Relaxed structures from a DFT study of these cases:
- (cyclopentadienyl)tris(dimethylamido)hafnium adsorbed on a full inhibitor layer of butylphosphonic acid (bound by BuPO3H2 → PC4H10O3* + ½ H2; 5.4 per nm²) on bare W(110)
- the reaction [C4H10O3P]H* + HfCp(NMe2)3 → [C4H10O3P]Hf(C5H5)(NMe2)2* + HNMe2 (HfCp(NMe2)3 = (cyclopentadienyl)tris(dimethylamido)hafnium) at a full inhibitor layer of butylphosphonic acid (bound by BuPO3H2 → PC4H10O3* + ½ H2; 5.4 per nm²) on bare W(110)
- the reaction HfCp(NMe2)3 → C11H22HfN3* + H* (by C-H scission; HfCp(NMe2)3 = (cyclopentadienyl)tris(dimethylamido)hafnium) at a full inhibitor layer of butylphosphonic acid (bound by BuPO3H2 → PC4H10O3* + ½ H2; 5.4 per nm²) on bare W(110)
- the reaction HfCp(NMe2)3 → Hf(C5H5)(NMe2)2* + NMe2* (HfCp(NMe2)3 = (cyclopentadienyl)tris(dimethylamido)hafnium) at a full inhibitor layer of butylphosphonic acid (bound by BuPO3H2 → PC4H10O3* + ½ H2; 5.4 per nm²) on bare W(110)
- (cyclopentadienyl)tris(dimethylamido)hafnium adsorbed on a full inhibitor layer of butylphosphonic acid (bound by BuPO3H2 → PC4H10O3* + ½ H2; 5.4 per nm²), less one molecule per cell, on bare W(110)
- the reaction [C4H10O3P]H* + HfCp(NMe2)3 → [C4H10O3P]Hf(C5H5)(NMe2)2* + HNMe2 (HfCp(NMe2)3 = (cyclopentadienyl)tris(dimethylamido)hafnium) at a full inhibitor layer of butylphosphonic acid (bound by BuPO3H2 → PC4H10O3* + ½ H2; 5.4 per nm²), less one molecule per cell, on bare W(110)
- the reaction HfCp(NMe2)3 → C11H22HfN3* + H* (by C-H scission; HfCp(NMe2)3 = (cyclopentadienyl)tris(dimethylamido)hafnium) at a full inhibitor layer of butylphosphonic acid (bound by BuPO3H2 → PC4H10O3* + ½ H2; 5.4 per nm²), less one molecule per cell, on bare W(110)
- the reaction HfCp(NMe2)3 → Hf(C5H5)(NMe2)2* + NMe2* (HfCp(NMe2)3 = (cyclopentadienyl)tris(dimethylamido)hafnium) at a full inhibitor layer of butylphosphonic acid (bound by BuPO3H2 → PC4H10O3* + ½ H2; 5.4 per nm²), less one molecule per cell, on bare W(110)

They can include metastable forms and reference structures, such as a clean host or a free molecule. Learned potentials proposed many of the starting structures, and made any amorphous part.

A slab (C39H93HfN3O21P7W84), relaxed in r2SCAN+rVV10 with the first 42 atoms held:
248
Lattice="12.9382 0 0 -5.9863 11.47 0 0 0 35" pbc="T T F"
W 3.862 0.273 6
W 11.586 0.819 6
W 6.373 1.365 6
W 1.159 1.912 6
W 8.883 2.458 6
W 3.669 3.004 6
W -1.545 3.55 6
W 6.179 4.096 6
W 0.965 4.643 6
W 8.69 5.189 6
W 3.476 5.735 6
W -1.738 6.281 6
W 5.986 6.827 6
W 0.772 7.374 6
W 8.497 7.92 6
W 3.283 8.466 6
W -1.931 9.012 6
W 5.793 9.558 6
W 0.579 10.104 6
W -4.635 10.651 6
W 3.09 11.197 6
W 0 0 8.235
W 7.724 0.546 8.235
W 2.51 1.092 8.235
W 10.235 1.639 8.235
W 5.021 2.185 8.235
W -0.193 2.731 8.235
W 7.531 3.277 8.235
W 2.317 3.823 8.235
W 10.042 4.37 8.235
W 4.828 4.916 8.235
W -0.386 5.462 8.235
W 7.338 6.008 8.235
W 2.124 6.554 8.235
W -3.09 7.101 8.235
W 4.635 7.647 8.235
W -0.579 8.193 8.235
W 7.145 8.739 8.235
W 1.931 9.285 8.235
W -3.283 9.832 8.235
W 4.441 10.378 8.235
W -0.772 10.924 8.235
W -1.537 3.546 10.445
W -1.937 9.019 10.444
W 3.856 0.29 10.476
W 11.578 0.815 10.459
W 6.374 1.373 10.487
W 1.15 1.909 10.458
W 8.903 2.471 10.473
W 3.668 3.012 10.486
W 6.188 4.1 10.501
W 0.981 4.652 10.461
W 8.692 5.179 10.5
W 3.492 5.743 10.474
W -1.731 6.273 10.454
W 5.986 6.811 10.487
W 0.788 7.392 10.46
W 8.482 7.904 10.455
W 3.281 8.46 10.473
W 5.788 9.549 10.48
W 0.57 10.101 10.456
W -4.647 10.662 10.466
W 3.069 11.188 10.455
W 7.733 0.541 12.613
W 10.261 1.646 12.581
W -0.184 2.744 12.607
W 2.311 3.824 12.597
W -0.381 5.434 12.561
W -3.062 7.113 12.617
W -0.591 8.185 12.644
W -3.316 9.817 12.567
W 4.437 10.373 12.635
W -0.786 10.927 12.638
W 0.005 0.062 12.674
W 2.526 1.1 12.745
W 5.03 2.192 12.714
W 7.582 3.264 12.711
W 10.087 4.356 12.748
W 7.396 5.989 12.74
W 2.064 6.548 12.672
W 4.596 7.61 12.671
W 7.111 8.72 12.671
W 1.935 9.305 12.689
W 4.832 4.913 12.762
O -3.021 7.215 14.737
O 2.745 0.714 14.837
O 5.148 2.199 14.833
O 7.541 3.155 14.815
O 4.475 7.585 14.839
O -0.529 8.173 14.758
O 7.004 8.884 14.838
O 1.843 9.156 14.802
O -3.26 9.715 14.835
O 4.716 10.076 14.83
O -0.978 10.871 14.784
O 6.856 11.459 14.795
O 9.997 4.687 14.943
O 5.07 5.13 14.896
O 7.726 5.954 14.873
O 1.451 6.623 14.901
H -3.025 8.735 15.009
H 4.394 9.128 14.986
H 6.453 0.078 15.256
P 9.19 5.973 15.299
P 0.901 8.049 15.274
P 6.284 10.146 15.267
P -2.417 10.994 15.281
O 7.174 0.75 15.396
P 6.536 2.221 15.449
H 1.212 2.771 15.415
H 2.476 6.218 15.75
P 4.619 6.326 15.71
H 10.47 0.859 15.757
H -1.979 3.956 15.754
H 0.538 5.38 16.232
O -1.374 3.292 16.305
O 3.254 6.034 16.415
H 3.347 2.399 16.541
C 1.228 2.584 16.504
H 1.019 1.514 16.584
H 3.484 11.198 16.614
H 9.05 2.362 16.741
H 2.786 4.02 16.726
C 10.183 0.539 16.763
H 6.452 7.351 16.824
C 6.085 10.234 17.034
C 2.596 3.001 17.057
O 0.273 5.05 17.121
C 9.334 6.268 17.071
C 0.867 8.129 17.09
C -2.305 10.98 17.069
C 6.395 2.714 17.177
P -0.135 3.512 17.17
H 5.663 3.527 17.156
C 5.62 6.728 17.165
H 8.891 7.263 17.188
H 2.544 9.462 17.176
H -2.53 6.387 17.262
H -2.305 8.826 17.336
H 5.451 9.391 17.297
H -1.255 11.201 17.261
H 3.103 0.356 17.444
H 12.166 0.872 17.42
H 7.357 3.156 17.423
H -0.183 8.091 17.395
H 1.027 10.262 17.438
C 11.431 0.074 17.504
C 9.503 1.698 17.474
H 6.05 5.798 17.537
H 1.346 7.225 17.473
H 7.056 10.067 17.507
H 7.697 5.049 17.686
C 1.578 9.346 17.675
H 4.113 8.14 17.841
C -2.668 9.722 17.85
H -3.756 9.618 17.919
H 6.57 0.735 18.019
H 10.218 2.291 18.041
H 9.243 4.373 18.102
C 8.684 5.314 18.058
H 8.73 1.348 18.159
H 4.977 1.443 18.168
C 6.038 1.67 18.229
C 4.77 7.38 18.275
H 0.856 0.878 18.554
C 2.791 2.951 18.583
O -0.379 3.19 18.647
H 4.47 4.325 18.592
H 5.238 11.453 18.578
H 4.089 6.62 18.651
H 3.313 2.043 18.892
H 2.932 5.076 18.909
H 1.826 2.884 19.09
C 3.521 4.177 19.107
H -1.378 5.559 19.126
C 1.8 9.217 19.175
H -0.979 9.581 19.153
C -2.043 9.82 19.242
H 8.28 7.011 19.274
H 3.622 10.368 19.313
H 0.919 5.09 19.388
C 8.544 5.963 19.434
H -0.417 7.025 19.39
H 2.311 8.264 19.353
H 5.664 9.05 19.352
H -5.51 10.842 19.405
H 2.089 0.075 19.531
C 1.023 0.324 19.472
H 6.556 7.566 19.481
C 5.546 7.969 19.466
C 6.364 2.124 19.647
H -2.07 10.862 19.571
H 2.163 11.317 19.569
H 0.841 9.147 19.701
H 7.452 2.215 19.754
H 5.964 3.127 19.802
C -0.756 6.088 19.842
C 2.627 10.349 19.763
H 9.963 4.023 19.937
H 6.541 5.279 19.886
H 9.514 5.996 19.935
H 10.14 1.372 20.01
H -2.682 7.902 19.995
H 3.723 4.114 20.178
N 0.382 5.245 20.24
C -2.695 8.947 20.296
C 7.523 5.325 20.362
H -3.741 9.229 20.445
H 6.14 0.168 20.58
N 0.618 1.075 20.631
H 7.805 4.311 20.641
H 4.719 1.201 20.714
C 5.812 1.201 20.725
H -1.339 6.325 20.73
H 1.52 6.965 20.735
C 10.38 2.042 20.82
Hf -0.215 2.939 20.828
C 10.288 3.449 20.784
C 4.881 7.681 20.808
H 2.745 10.251 20.845
H 3.881 8.115 20.86
H 4.784 6.604 20.972
C 1.235 6.004 21.171
H 7.417 5.906 21.282
H -2.184 9.031 21.259
H 2.679 2.236 21.434
H 2.125 5.432 21.413
H 5.463 8.093 21.637
H 6.132 1.517 21.72
C 0.814 0.235 21.799
H 7.136 10.801 21.75
H -4.129 11.361 21.862
C 10.751 3.951 22.027
C 10.895 1.67 22.079
H 0.68 6.191 22.089
C 2.492 2.809 22.342
H -2.153 4.989 22.326
H 11.104 0.661 22.401
N 1.124 3.298 22.383
H 3.22 3.636 22.383
H 0.586 0.77 22.721
C 11.123 2.842 22.824
H 2.712 2.163 23.207
C 0.953 4.024 23.623
H 0.001 4.553 23.663
H -1.419 2.879 23.825
H 1.747 4.773 23.764
H 1.004 3.351 24.497

A slab (C37H86HfN2O21P7W84), relaxed in r2SCAN+rVV10 with the first 42 atoms held:
238
Lattice="12.9382 0 0 -5.9863 11.47 0 0 0 35" pbc="T T F"
W 3.862 0.273 6
W 11.586 0.819 6
W 6.373 1.365 6
W 1.159 1.912 6
W 8.883 2.458 6
W 3.669 3.004 6
W -1.545 3.55 6
W 6.179 4.096 6
W 0.965 4.643 6
W 8.69 5.189 6
W 3.476 5.735 6
W -1.738 6.281 6
W 5.986 6.827 6
W 0.772 7.374 6
W 8.497 7.92 6
W 3.283 8.466 6
W -1.931 9.012 6
W 5.793 9.558 6
W 0.579 10.104 6
W -4.635 10.651 6
W 3.09 11.197 6
W 0 0 8.235
W 7.724 0.546 8.235
W 2.51 1.092 8.235
W 10.235 1.639 8.235
W 5.021 2.185 8.235
W -0.193 2.731 8.235
W 7.531 3.277 8.235
W 2.317 3.823 8.235
W 10.042 4.37 8.235
W 4.828 4.916 8.235
W -0.386 5.462 8.235
W 7.338 6.008 8.235
W 2.124 6.554 8.235
W -3.09 7.101 8.235
W 4.635 7.647 8.235
W -0.579 8.193 8.235
W 7.145 8.739 8.235
W 1.931 9.285 8.235
W -3.283 9.832 8.235
W 4.441 10.378 8.235
W -0.772 10.924 8.235
W -1.537 3.548 10.444
W -1.937 9.019 10.446
W 3.857 0.289 10.483
W 11.576 0.815 10.462
W 6.37 1.368 10.492
W 1.151 1.909 10.457
W 8.899 2.46 10.469
W 3.667 3.01 10.485
W 6.184 4.097 10.488
W 0.982 4.655 10.46
W 8.694 5.181 10.488
W 3.494 5.744 10.464
W -1.731 6.279 10.457
W 5.987 6.814 10.481
W 0.786 7.396 10.46
W 8.487 7.905 10.455
W 3.279 8.462 10.475
W 5.787 9.552 10.481
W 0.571 10.105 10.47
W -4.647 10.663 10.467
W 3.071 11.184 10.461
W 7.724 0.537 12.647
W 10.261 1.643 12.582
W -0.181 2.745 12.603
W 2.313 3.826 12.591
W -0.381 5.432 12.561
W -3.07 7.107 12.633
W -3.315 9.817 12.571
W 4.44 10.374 12.648
W 0.006 0.063 12.676
W 2.529 1.105 12.749
W 5.034 2.191 12.719
W 7.583 3.269 12.676
W 10.084 4.359 12.701
W 4.825 4.91 12.745
W 7.385 5.988 12.71
W 2.073 6.552 12.67
W 4.603 7.618 12.669
W -0.594 8.177 12.653
W 7.114 8.722 12.664
W 1.933 9.313 12.707
W -0.795 10.919 12.658
O 2.746 0.757 14.848
O 7.609 3.151 14.763
O 1.589 6.625 14.799
O -3.081 7.185 14.803
O 4.532 7.591 14.815
O -0.507 8.06 14.756
O 7.03 8.874 14.802
O 1.805 9.166 14.838
O -3.294 9.742 14.812
O 6.879 11.453 14.811
O 5.215 2.186 14.862
O 4.99 5.106 14.855
O 7.646 5.942 14.866
O 4.754 10.096 14.906
O -0.996 10.862 14.856
O 9.904 4.688 14.968
H -3.064 8.786 15.029
H 4.424 9.149 15.031
H 6.602 0.008 15.19
O 7.302 0.707 15.164
H 0.219 3.156 15.252
P 0.938 7.975 15.253
P 6.334 10.132 15.287
P -2.446 11.017 15.299
P 6.639 2.172 15.379
P 9.073 5.995 15.366
H 10.208 3.978 15.675
P 4.662 6.331 15.688
H 2.555 3.302 15.773
H 2.56 6.231 15.797
H 0.547 1.751 16.226
C 0.519 2.843 16.272
H 10.099 0.463 16.402
H -0.596 5.43 16.546
O 3.328 6.149 16.477
C 1.864 3.472 16.608
H 6.559 7.324 16.631
O 10.774 3.084 16.666
H 1.733 4.548 16.689
C 5.825 6.621 17.027
C 6.71 2.562 17.123
C 0.866 7.87 17.059
H -1.974 8.836 17.069
C 6.336 10.104 17.073
C -2.556 10.94 17.08
H 6.319 3.584 17.161
H 6.36 5.684 17.168
C 9.213 6.199 17.159
H 7.779 2.63 17.336
P -0.84 3.41 17.282
H -2.665 6.428 17.308
H 1.095 6.84 17.342
H 2.795 8.754 17.342
H 5.827 9.182 17.348
H 3.729 10.484 17.285
H -3.521 11.39 17.311
O -0.648 5.002 17.416
H 8.678 7.135 17.357
H -0.168 8.051 17.357
H 7.382 9.997 17.379
C 4.195 11.465 17.385
H 4.189 0.153 17.456
H 12.198 0.725 17.564
H 2.928 1.978 17.713
H 1.477 9.846 17.679
H 4.296 4.12 17.848
C 1.807 8.808 17.802
C -2.411 9.569 17.755
C 5.657 11.28 17.766
C 2.474 2.952 17.903
H 9.254 4.182 17.945
H 6.27 0.648 18.038
H 4.927 1.784 18.01
H -3.406 9.185 18.005
H 7.712 4.98 18.132
H 8.346 0.738 18.202
C 6.005 1.706 18.159
C 8.788 5.141 18.178
H 4.484 7.889 18.183
H 9.701 1.865 18.342
C 9.413 0.815 18.398
C 5.209 7.087 18.351
C 3.473 3.903 18.532
H 1.686 2.782 18.641
H -0.522 9.83 18.743
H 0.994 0.62 18.821
O -0.718 2.947 18.761
H 2.983 4.851 18.763
H 4.63 6.265 18.778
H 5.726 11.111 18.852
C -1.566 9.659 19.025
H 6.67 8.509 19.082
H 7.093 6.843 19.329
C 1.897 8.435 19.277
H 9.584 0.46 19.415
H -1.432 7.519 19.39
H 2.455 7.494 19.356
C 6.256 7.537 19.366
H 2.577 0.288 19.515
H 3.88 3.496 19.459
C 6.336 2.164 19.575
H 6.129 3.236 19.649
C 9.16 5.582 19.599
H -1.865 10.543 19.592
C 1.502 0.264 19.719
H 7.411 2.049 19.747
H 9.11 6.672 19.651
H 0.894 8.222 19.654
H -2.728 5.33 19.786
H 3.543 9.748 19.789
C -1.683 8.44 19.924
H -4.777 10.682 19.874
C 2.54 9.501 20.147
H 1.954 10.423 20.128
H -2.706 8.339 20.295
H -0.488 5.453 20.392
H 4.484 1.512 20.487
H 9.659 2.503 20.454
H 7.218 5.265 20.506
H 1.099 6.188 20.534
H 5.804 0.35 20.643
C 5.562 1.416 20.65
Hf -0.163 2.587 20.683
H 8.31 3.923 20.74
C 8.262 5.007 20.688
C 5.72 7.611 20.789
H -1.023 8.516 20.792
N 1.18 1.084 20.866
H 4.904 8.332 20.869
C 0.415 5.477 21.01
N 1.025 4.166 21.098
H 5.331 6.641 21.112
H 2.622 9.175 21.187
C 10.34 2.411 21.283
H 10.701 0.215 21.365
H 2.966 4.933 21.357
H 6.499 7.908 21.496
H 5.784 1.803 21.647
C 10.901 1.205 21.75
H 8.527 5.398 21.673
H 2.763 3.232 21.799
C 2.278 4.209 21.815
H 2.892 0.445 21.904
H -2.275 4.523 21.926
C 10.889 3.475 22.04
H 0.142 5.883 21.999
C 1.81 0.56 22.057
H -4.573 11.038 22.328
C 11.792 1.519 22.802
H 1.672 1.228 22.908
H 2.141 4.513 22.866
C -1.147 2.918 22.98
H 12.375 0.805 23.362
H -0.561 3.472 23.699
